Relaxed crystal structures

Rh2Ge (Pnma), relaxed in r2SCANh:
{"group": "Pnma", "cell": {"a": 5.447, "b": 4.013, "c": 7.547}, "sites": [["Rh", "4c", 0.0278, 0.25, 0.2051], ["Rh", "4c", 0.1644, 0.25, 0.571], ["Ge", "4c", 0.215, 0.25, 0.8972]]}

Er2Al (Pnma), relaxed in r2SCAN:
{"group": "Pnma", "cell": {"a": 6.48, "b": 5.033, "c": 9.314}, "sites": [["Er", "4c", 0.0264, 0.25, 0.2103], ["Er", "4c", 0.1896, 0.25, 0.5727], ["Al", "4c", 0.2103, 0.25, 0.8966]]}
